Monoclinic Nb4Te4SeS from first principles

This crystal was derived from Nb2Te2Se (C2/m; itself a constructed crystal) by making a 1 + 1 superlattice of Se and S (100) planes (on the ordered crystal's own axes).

Method
We optimised the atoms and lattice with plane-wave r2SCAN in VASP, keeping the symmetry. We then ran GAM (VASP) on the result. For comparison we relaxed it with PBEsol (VASP).

Computing times, on virtual CPUs of a shared Intel Xeon server
Method | k-points | One run
r2SCAN (VASP) | 10×10×10 | 7.6 min on 16 CPUs
PBEsol (VASP) | 10×10×10 | 3.9 min on 16 CPUs
GAM (VASP) | 10×10×10 | 5 min on 12 CPUs
One run is the wall time to compute the 10-atom cell from scratch, at fixed geometry with those k-points, plus any analysis of its bands, orbitals and charges, which differs between methods.

The formation energy's elemental references include the S8 molecule. GAM is a nonseparable gradient functional of the Minnesota family, made for molecules, including those with transition metals. The density of states is a broadened average over interpolated bands, and can be 20% or more from the value at the Fermi level itself.

Structure
The crystal is monoclinic (Cm). Its primitive cell in POSCAR format:
Nb4Te4SeS
1.0
0 3.4968 0
4.0043 1.7484 6.374
6.354 -1.7484 -6.4158
S Se Nb Te
1 1 4 4
Direct
0.6424 0.8856 0.1704
0.3677 0.1079 0.8432
0.8318 0.9641 0.6277
0.1704 0.0265 0.3672
0.7416 0.3858 0.8689
0.2506 0.6269 0.1282
0.9077 0.3497 0.165
0.085 0.662 0.8319
0.6263 0.2833 0.5359
0.3767 0.7082 0.4615

Properties
Formation energy (eV/atom): r2SCAN gives −0.727, PBEsol gives −0.673
Volume per atom (Å³): r2SCAN gives 23.15, PBEsol gives 21.71
Density of states within 0.4 eV of E_F (states/eV per atom): r2SCAN gives 0.35, PBEsol gives 0.40, GAM gives 0.40

It has no band gap in r2SCAN, and the states at the Fermi level are mainly Nb d. The machine-learned potential SevenNet-0 has no result, as it relaxes the crystal to another structure.